Relaxed crystal structures

Rb2MnCl4 (I4/mmm), relaxed in PBE:
{"group": "I4/mmm", "cell": {"a": 5.089, "c": 16.322}, "sites": [["Rb", "4e", 0, 0, 0.3584], ["Mn", "2a", 0, 0, 0], ["Cl", "4c", 0, 0.5, 0], ["Cl", "4e", 0, 0, 0.1542]]}

Rb2Mn3S4 (Ibam), relaxed in PBE:
{"group": "Ibam", "cell": {"a": 6.063, "b": 11.39, "c": 13.84}, "sites": [["Rb", "8j", 0.2416, 0.121, 0], ["Mn", "4b", 0.5, 0, 0.25], ["Mn", "8g", 0, 0.2229, 0.25], ["S", "16k", 0.2166, 0.365, 0.1509]]}

Rb2Mn5S6 (F222), relaxed in PBE:
{"group": "F222", "cell": {"a": 5.524, "b": 16.612, "c": 14.3}, "sites": [["Rb", "8i", 0.25, 0.5974, 0.25], ["Mn", "4b", 0, 0, 0.5], ["Mn", "8f", 0, 0.1629, 0], ["Mn", "8f", 0, 0.3338, 0], ["S", "16k", 0.2652, 0.0877, 0.0946], ["S", "8h", 0.25, 0.25, 0.9099]]}

RbMn4S4Cl (Cmmm), relaxed in PBE:
{"group": "Cmmm", "cell": {"a": 5.414, "b": 18.272, "c": 5.414}, "sites": [["Rb", "2a", 0, 0, 0], ["Cl", "2c", 0.5, 0, 0.5], ["Mn", "8m", 0.25, 0.25, 0.2502], ["S", "4i", 0, 0.3225, 0], ["S", "4j", 0, 0.1775, 0.5]]}

Rb2Mn3Se4 (Ibam), relaxed in PBE:
{"group": "Ibam", "cell": {"a": 5.909, "b": 11.754, "c": 14.28}, "sites": [["Rb", "8j", 0.2392, 0.1237, 0], ["Mn", "4b", 0.5, 0, 0.25], ["Mn", "8g", 0, 0.2464, 0.25], ["Se", "16k", 0.2347, 0.3694, 0.1489]]}

Rb2Mn6Se7 (C2/m), relaxed in PBE:
{"group": "C2/m", "cell": {"a": 15.908, "b": 4.127, "c": 18.267, "beta": 130.96}, "sites": [["Rb", "4i", 0.7281, 0, 0.1338], ["Mn", "4i", -0.005, 0, 0.1285], ["Mn", "4i", 0.5953, 0, 0.2776], ["Mn", "4i", 0.1987, 0, 0.4266], ["Se", "2a", 0, 0, 0], ["Se", "4i", 0.4033, 0, 0.1264], ["Se", "4i", 0.1946, 0, 0.2881], ["Se", "4i", 0.6037, 0, 0.4192]]}

Rb2Mn4S5 (C2/m), relaxed in PBE:
{"group": "C2/m", "cell": {"a": 15.115, "b": 3.979, "c": 10.407, "beta": 114.75}, "sites": [["Rb", "4i", 0.421, 0, 0.1855], ["Mn", "4i", 0.1492, 0, 0.1798], ["Mn", "4i", 0.7203, 0, 0.393], ["S", "2a", 0, 0, 0], ["S", "4i", 0.7378, 0, 0.1856], ["S", "4i", 0.1341, 0, 0.4]]}

Rb2Mn8Se9 (C2/m), relaxed in PBE:
{"group": "C2/m", "cell": {"a": 15.899, "b": 4.11, "c": 18.149, "beta": 101.2}, "sites": [["Rb", "4i", 0.3961, 0, 0.1044], ["Mn", "4i", 0.1238, 0, 0.0994], ["Mn", "4i", 0.6625, 0, 0.215], ["Mn", "4i", 0.1972, 0, 0.3304], ["Mn", "4i", 0.7308, 0, 0.4437], ["Se", "2a", 0, 0, 0], ["Se", "4i", 0.7141, 0, 0.0976], ["Se", "4i", 0.0726, 0, 0.2236], ["Se", "4i", 0.7856, 0, 0.3241], ["Se", "4i", 0.1432, 0, 0.4504]]}
